Relaxed structures: amorphous As24Si11.5Se36.8Te27.7

A learned potential made each cell by melting and quenching, and set its density. DFT then relaxed only the atoms.

A cell of the glass (As20Se30Si9Te23), relaxed in r2SCAN-D3:
82
Lattice="13.9101 0 0 0 13.9101 0 0 0 13.9101" pbc="T T T"
As 7.369 0.852 0.187
Se 8.965 11.296 0.494
Te 3.863 5.502 0.829
Se 12.312 9.532 0.852
Te 12.249 13.703 0.954
Se 3.815 1.443 1.127
Te 10.611 5.764 1.121
Si 0.537 10.276 1.101
Te 9.623 1.794 1.164
Si 6.883 11.451 1.373
Te 0.939 12.76 1.413
As 6.105 6.626 1.673
Se 13.501 2.842 2.048
Se 6.601 13.586 2.114
Se 7.383 4.653 2.202
As 4.687 9 2.578
Se 0.484 4.906 2.664
Se 1.296 9.11 2.911
As 2.737 1.939 3.182
Se 6.734 10.136 3.221
Te 3.268 4.643 3.441
As 3.048 10.689 3.421
Si 11.876 13.877 3.485
As 6.669 2.216 4.101
Se 9.651 13.737 4.086
As 6.076 4.568 4.206
As 12.887 2.06 4.262
Se 10.814 3.336 4.423
Te 12.816 11.853 4.657
Te 4.447 0.987 4.867
Te 4.609 7.772 4.858
Te 1.358 12.883 5.422
Si 9.802 1.629 5.508
As 3.083 9.78 5.737
Te 9.857 9.074 6.12
Se 7.71 2.152 6.292
As 5.019 11.158 6.566
Se 12.65 5.243 6.868
As 10.231 11.552 6.931
Te 8.269 5.263 7.053
Se 11.171 1.214 7.295
Se 4.046 4.076 7.274
Te 13.081 9.182 7.392
Se 6.404 9.307 7.35
Se 1.867 6.846 7.725
Te 8.052 12.705 7.877
Te 0.911 12.941 8.119
Te 13.879 3.468 8.222
Se 4.294 2.028 8.447
Si 2.184 4.726 8.4
Te 9.152 7.581 8.413
As 13.469 6.782 8.517
Te 1.391 10.333 8.821
Si 9.682 0.428 8.864
Se 4.539 11.775 8.917
As 9.613 4.177 9.113
Te 11.56 11.095 9.204
Si 5.795 9.928 9.449
Se 8.459 2.132 9.797
As 6.137 5.094 10.349
Se 10.97 13.412 10.444
Te 4.074 8.455 10.52
Si 3.923 2.712 10.623
Se 2.633 4.6 10.652
Se 8.46 5.517 10.825
Se 7.539 10.195 10.885
Se 2.815 0.916 11.505
Se 11.076 7.72 11.666
As 0.533 8.435 11.842
Se 5.767 3.211 11.859
As 6.303 12.02 11.906
Te 11.703 3.784 12.001
As 5.145 6.638 12.051
As 12.335 9.631 12.332
As 8.44 12.945 12.779
Si 12.048 6.082 12.991
Se 1.836 9.939 13.131
Se 0.341 6.524 13.327
Te 7.156 7.563 13.369
Te 1.876 2.193 13.488
As 9.512 3.899 13.489
Se 5.232 10.984 13.786

A cell of the glass (As18Se28Si9Te21), relaxed in r2SCAN-D3:
76
Lattice="13.5565 0 0 0 13.5565 0 0 0 13.5565" pbc="T T T"
Se 1.738 6.044 0.02
Se 7.342 12.279 0.138
Se 6.18 8.771 0.171
Se 3.042 2.63 0.335
Si 11.226 7.831 0.526
Se 11.287 3.767 0.553
Se 9.189 6.78 0.699
Se 12.238 0.22 0.848
Te 5.83 5.313 1.113
As 3.968 8.608 1.142
Se 11.082 9.994 1.301
Se 3.823 11.068 1.264
As 9.426 4.679 1.811
Se 12.797 6.967 1.923
Si 11.746 2.09 2.033
As 4.229 3.479 2.239
Te 5.718 1.356 2.526
Si 12.367 8.997 2.897
Se 0.264 2.224 3.05
Se 0.896 9.869 3.19
Se 10 1.567 3.467
Se 10.527 5.269 3.894
Te 0.216 12.192 4.033
Te 2.105 6.218 4.093
Te 4.698 7.204 4.41
Si 9.577 3.431 4.804
Te 9.581 11.031 4.839
Si 6.137 2.113 4.885
Se 7.364 4.051 4.896
Te 11.094 8.724 5.043
Se 13.486 3.347 5.072
Se 4.13 12.206 5.36
Te 3.877 2.7 5.834
Te 7.251 9.918 5.821
Te 7.464 0.29 5.995
As 3.001 10.271 6.246
As 12.366 1.601 6.325
As 1.777 7.266 6.51
Te 13.237 11.671 6.655
As 4.215 6.917 6.984
Te 10.348 3.075 7.164
As 5.488 12.721 7.276
Se 8.528 6.732 7.541
Se 0.797 5.361 7.579
Se 4.577 9.186 7.735
Si 8.277 8.983 7.985
As 1.988 11.714 7.955
Te 4.435 1.409 8.213
Se 0.326 1.847 8.196
Te 10.324 10.35 8.581
As 7.199 6.115 9.456
Te 0.723 10.014 9.518
As 7.573 3.654 9.558
As 13.011 0.188 9.783
As 1.007 6.089 9.887
Se 7.101 9.203 9.878
Te 8.206 13.33 9.956
Te 2.165 3.741 10.369
Te 12.03 5.738 10.517
As 9.01 10.891 10.761
Se 11.772 1.849 10.927
As 4.697 13.406 10.908
As 5.694 3.114 11.135
Se 8.695 5.146 11.056
Se 4.811 11.086 11.172
Te 1.639 0.196 11.481
Te 11.725 8.229 11.64
Se 11.367 11.876 11.664
Si 6.794 0.19 12.023
Te 1.449 11.03 11.976
As 5.236 5.345 12.157
As 10.636 0.374 12.537
Si 3.09 4.491 12.579
Se 2.663 8.028 12.694
Se 7.118 2.272 12.862
Si 5.556 10.911 13.35

A cell of the glass (As20Se30Si9Te22), relaxed in r2SCAN-D3:
81
Lattice="13.8426 0 0 0 13.8426 0 0 0 13.8426" pbc="T T T"
As 12.408 1.953 0.088
Te 8.747 3.689 0.193
Se 12.078 5.626 0.195
Se 0.982 12.767 0.19
Se 11.023 12.52 0.324
Te 3.56 5.403 0.392
Te 4.464 2.801 1.02
Si 12.893 13.662 1.016
Te 0.861 2.83 1.069
As 10.088 5.486 1.583
Se 12.009 8.915 1.609
Se 8.451 10.458 1.826
Si 10.696 10.779 1.757
Se 3.54 10.667 1.887
Te 6.83 3.392 2.213
As 3.081 8.362 2.384
As 9.4 0.796 2.801
As 11.374 3.761 2.793
Se 5.768 13.502 2.915
As 0.643 5.774 2.959
Se 13.239 0.199 3.258
Si 4.694 11.576 3.667
Se 1.051 8.074 3.75
Se 11.074 11.2 3.968
Si 11.123 13.488 3.999
Se 9.557 2.853 4.138
As 7.811 13.17 4.153
Se 12.499 5.342 4.309
Te 4.837 7.86 4.274
As 2.681 5.179 4.408
Se 6.167 10.086 4.538
Te 3.039 2.547 4.633
Se 3.196 12.493 5.12
Te 8.397 6.244 5.242
Se 7.361 0.763 6.069
Se 11.229 0.235 6.218
Te 6.237 4.931 6.248
As 2.983 10.529 6.5
Se 2.044 5.744 6.62
Te 0.385 10.703 6.558
Te 11.061 8.929 6.803
As 0.554 3.822 6.987
Se 8.739 11.368 7.041
Si 9.12 13.605 7.097
As 2.503 2.318 7.215
Te 0.865 0.259 7.277
As 9.994 5.978 7.352
Se 10.419 3.596 7.625
Te 13.495 8.326 7.889
As 5.865 6.769 8.068
As 10.922 11.173 8.115
Se 3.65 11.497 8.596
Se 5.952 1.236 9.242
Si 1.974 12.922 9.22
Se 9.535 0.312 9.3
Te 8.239 6.528 9.276
Se 0.227 3.768 9.352
As 4.398 5.172 9.422
Te 7.391 3.391 9.72
Te 11.56 4.295 9.768
Se 6.965 11.5 9.884
Te 2.362 6.666 10.205
Si 7.452 13.692 10.214
As 11.083 8.285 10.443
Se 10.411 10.562 10.373
Se 0.308 11.864 10.389
Te 2.814 0.704 10.965
As 5.064 11.474 11.39
As 5.386 8.973 11.472
Te 5.791 4.639 11.564
Se 12.785 1.188 11.706
Se 13.111 8.394 11.82
Si 0.689 13.549 11.895
Te 2.978 8.42 12.269
Se 9.685 7.864 12.42
Te 7.624 0.313 12.695
Te 1.515 4.425 12.679
As 7.845 10.571 13.335
Si 11.684 7.803 13.476
As 6.037 12.244 13.519
Se 6.386 8.668 13.616

A cell of the glass (As18Se29Si9Te22), relaxed in r2SCAN-D3:
78
Lattice="13.687 0 0 0 13.687 0 0 0 13.687" pbc="T T T"
As 7.053 4.548 0.038
Se 6.5 6.941 0.196
Se 10.013 8.334 0.34
Se 11.571 0.494 0.442
As 13.164 4.93 0.405
Te 1.848 1.044 0.749
Se 12.926 10.553 1.051
Te 1.866 4.656 1.581
Te 5.718 12.766 1.685
As 5.5 1.638 2.142
As 1.558 7.344 2.229
Se 9.467 11.617 2.281
Si 12.308 1.422 2.394
Si 7.13 4.452 2.422
Te 12.031 3.924 2.514
As 11.223 10.02 2.744
Se 7.725 2.284 2.907
Se 0.641 0.553 2.965
Se 5.099 5.025 3.246
Se 13.092 7.35 3.306
Te 5.95 9.195 3.295
As 8.474 6.182 3.431
Se 10.894 1.125 4.142
Si 10.204 12.624 4.169
Te 4.332 1.058 4.432
Se 2.684 7.185 4.381
As 6.363 6.874 4.574
Se 11.942 11.235 4.709
Se 9.214 4.818 5.263
Si 0.594 7.02 5.277
Te 4.691 10.436 5.368
Se 8.344 12.702 5.446
As 5.729 2.732 5.881
Te 8.321 8.929 5.855
Se 0.424 4.857 5.998
As 10.776 6.477 6.042
As 8.632 1.076 6.683
Se 0.201 8.674 6.78
Se 3.666 3.486 6.89
As 13.109 0.901 7.073
Te 2.711 8.295 7.428
Se 6.45 1.19 7.636
Te 6.418 10.335 7.6
Te 12.173 5.014 7.652
As 9.25 7.414 7.74
Te 1.481 12.884 7.689
Se 11.586 12.92 7.919
Se 5.29 6.782 8.177
Si 4.213 4.825 8.646
Se 9.658 0.285 8.729
Se 10.633 9.073 8.774
Se 13.672 2.25 9.006
Te 3.938 11.378 9.267
Se 2.097 5.094 9.513
Te 7.62 5.063 9.578
Si 1.209 0.509 9.813
As 2.051 7.435 9.84
Se 5.424 3.829 10.331
As 11.148 7.459 10.512
Te 9.431 3.394 10.719
Te 4.521 7.964 10.71
Se 3.077 1.332 10.821
As 8.34 10.081 11.073
Te 6.522 0.437 11.392
As 4.201 12.905 11.383
Se 13.628 13.062 11.386
Se 12.907 8.502 11.745
Te 10.392 11.525 11.723
As 9.068 7.819 11.9
Te 13.18 3.377 12.006
Se 6.797 10.503 12.93
Si 13.456 1.026 12.96
Te 3.536 4.396 12.985
Si 4.434 6.735 12.99
Si 11.561 9.738 13.111
Te 9.622 4.433 13.305
Te 3.13 8.776 13.262
As 7.487 12.755 13.406

A cell of the glass (As20Se30Si10Te23), relaxed in r2SCAN-D3:
83
Lattice="13.9553 0 0 0 13.9553 0 0 0 13.9553" pbc="T T T"
Se 13.084 7.178 0.125
As 13.888 11.397 0.072
Te 3.025 7.486 0.194
Se 7.985 11.29 0.488
Se 13.782 1.322 0.639
Te 13.154 4.671 0.573
Se 3.766 3.466 0.966
Se 6.773 5.604 1.455
As 13.273 13.195 1.703
As 2.928 1.636 2.294
Si 5.471 4.007 2.393
As 1.941 8.344 2.392
As 2.457 10.855 2.367
Se 4.948 0.397 2.747
As 6.75 1.994 2.83
Se 4.783 10.571 2.772
Te 10.059 13.19 2.984
As 10.216 6.018 3.312
As 4.205 8.305 3.484
Te 11.49 9.257 3.485
Te 9.929 3.383 3.607
Se 7.64 12.569 3.639
Te 1.142 13.15 3.643
Te 7.867 7.099 4.016
Te 13.265 1.536 4.268
Te 4.485 5.115 4.456
Te 0.417 4.119 4.73
Te 11.454 11.79 4.821
Te 2.907 2.879 4.884
As 6.512 2.025 5.282
Se 11.379 5.969 5.405
As 7.728 13.808 5.693
Te 0.856 7.479 5.809
As 11.395 8.313 5.908
Te 3.314 8.71 5.948
Te 8.607 3.432 5.981
As 8.84 8.31 6.121
Te 3.671 13.323 6.055
As 8.572 10.728 6.686
Te 12.292 0.184 6.901
Si 5.98 12.878 7.003
Se 6.242 10.652 7.424
Se 11.847 2.578 7.766
Se 6.579 5.336 7.845
As 1.908 12.386 7.836
Se 2.678 5.028 7.975
As 4.551 1.621 8.58
Te 8.196 7.483 8.563
Te 0.529 8.306 8.633
Se 9.745 9.904 8.559
Se 6.57 0.329 8.754
Se 1.191 0.503 8.876
Si 4.696 5.39 9.06
Te 10.875 13.262 9.281
Si 2.094 6.575 9.568
Se 3.492 11.937 9.592
Si 11.007 1.75 9.731
Se 4.199 7.344 10.135
As 3.205 0.29 10.226
Se 8.94 2.588 10.299
Te 4.675 3.36 10.641
Se 7.48 11.586 11.017
Se 12.562 2.482 11.296
Se 10.966 5.739 11.321
Se 1.164 5.462 11.361
Se 0.768 9.174 11.393
As 7.501 6.632 11.678
Te 13.873 12.709 11.787
Se 9.999 9.036 12.005
Si 8.966 1.707 12.418
Si 7.993 9.976 12.567
As 1.241 0.774 12.722
Si 11.535 4 12.661
Si 0.941 7.346 12.652
Se 10.198 13.741 12.672
Si 8.083 12.865 12.803
Te 6.332 4.645 12.917
Se 6.911 0.875 13.021
As 9.609 6.846 12.967
Se 6.451 8.385 12.975
Se 9.79 3.216 13.93
As 2.384 11.281 13.901
Se 3.038 13.631 13.919

A cell of the glass (As20Se30Si9Te23), relaxed in r2SCAN-D3:
82
Lattice="13.9101 0 0 0 13.9101 0 0 0 13.9101" pbc="T T T"
Se 7.496 7.49 0.146
Se 1.508 8.887 0.269
Se 8.159 11.123 0.293
Te 11.571 8.496 0.383
Se 4.636 9.956 0.417
Se 5.494 13.697 0.785
Si 3.227 0.13 1.04
Te 2.966 2.667 1.033
As 13.644 12.597 1.004
Te 13.759 5.006 1.116
Te 13.32 1.027 2.18
Te 9.139 2.08 2.291
Te 12.785 7.199 2.487
Si 8.091 10.925 2.551
As 6.535 2.468 2.727
Si 5.244 13.114 2.973
As 5.2 5.731 3.095
Se 2.942 13.026 3.087
Se 9.646 12.476 3.218
Se 9.075 9.01 3.373
Se 6.037 11.039 3.55
Te 2.853 4.943 3.992
Se 12.588 10.387 4.243
Se 6.737 4.281 4.296
Se 6.122 0.748 4.407
Se 10.842 4.351 4.393
Si 10.309 10.644 4.409
Se 5.658 7.61 4.504
As 13.659 13.887 4.568
As 9.57 2.422 4.838
Se 2.357 9.277 4.914
Se 0.553 2.142 5.105
Si 3.845 7.819 5.885
Te 11.433 0.741 5.953
As 10.961 7.281 5.974
As 2.86 5.738 6.43
As 11.901 5.014 6.492
As 9.234 13.206 6.541
As 12.94 10.478 6.638
Se 9.689 10.859 6.601
Te 2.447 12.418 6.786
Se 3.292 1.784 6.865
As 1.462 10.013 7.026
Se 4.966 4.956 7.338
Se 12.734 8.159 7.295
Te 8.802 7.506 7.449
As 1.039 2.099 7.556
Se 4.652 8.675 7.898
Te 10.355 4.072 8.397
Se 6.358 11.877 8.359
Te 0.611 13.55 8.502
Se 6.705 1.794 8.617
Te 9.82 13.702 9.057
Te 4.262 1.356 9.217
Se 3.173 7.516 9.297
Te 0.112 5.75 9.392
Si 7.341 13.639 9.393
As 4.346 5.382 9.595
Te 9.991 7.147 9.894
Te 2.161 3.919 9.976
As 12.31 3.71 10.146
Si 5.595 11.511 10.54
Se 3.444 11.4 10.746
Te 13.364 9.679 10.831
Te 10.601 9.684 10.919
Se 6.784 9.577 11.159
Se 6.697 13.32 11.529
As 12.305 0.732 11.665
Se 10.341 2.059 11.737
As 11.708 5.252 11.988
As 0.152 5.888 12.353
As 6.133 6.307 12.413
Te 4.456 2.758 12.639
As 3.396 8.728 12.656
Si 13.66 8.217 12.877
Se 13.619 2.205 13.094
Te 1.731 12.984 13.186
Te 6.871 3.89 13.277
Se 3.905 6.357 13.288
Te 11.589 12.718 13.341
Si 6.678 9.534 13.446
As 11.669 3.504 13.745
